Relaxed structures: Im-3m W(100) on I4/mmm Ba4As2O(001)

5 cells of W(100) on 2 of Ba4As2O(001), with [012] along [1-10]; the film is strained by +2.8% and +2.8% in the plane and −1.9% along its normal. The learned potential PET-MAD placed the film on the substrate, for up to three pairs of terminations. DFT then relaxed up to 6 Å on each side of the interface, with the rest of the substrate held and the rest of the film rigid, and the same atoms of each slab alone.

The strained slab of Im-3m W(100) alone (W40), relaxed in r2SCAN+rVV10:
40
Lattice="5.1361 5.1361 0 -5.1361 5.1361 0 0 0 24" pbc="T T F"
W 1.029 3.079 6.743
W -2.053 4.106 6.743
W 2.056 6.16 6.743
W -1.026 7.188 6.743
W 0.002 10.269 6.743
W -1.028 2.052 8.055
W 3.081 4.107 8.055
W -0.001 5.134 8.055
W -3.083 6.161 8.055
W 1.026 8.216 8.055
W 1.026 3.079 9.697
W -2.056 4.106 9.697
W 2.053 6.161 9.697
W -1.029 7.188 9.697
W -0.001 10.27 9.697
W -1.029 2.052 11.191
W 3.08 4.106 11.191
W -0.001 5.133 11.191
W -3.083 6.16 11.191
W 1.026 8.215 11.191
W 1.026 3.079 12.79
W -2.056 4.106 12.79
W 5.134 5.134 12.79
W 2.053 6.161 12.79
W -1.029 7.188 12.79
W -1.029 2.053 14.292
W 3.08 4.108 14.292
W -0.001 5.135 14.292
W -3.083 6.162 14.292
W 1.026 8.216 14.292
W 0 -0.001 15.93
W 1.028 3.081 15.93
W -2.054 4.108 15.93
W 2.055 6.163 15.93
W -1.027 7.19 15.93
W -1.022 2.053 17.25
W 3.087 4.108 17.25
W 0.006 5.135 17.25
W -3.076 6.162 17.25
W 1.033 8.216 17.25
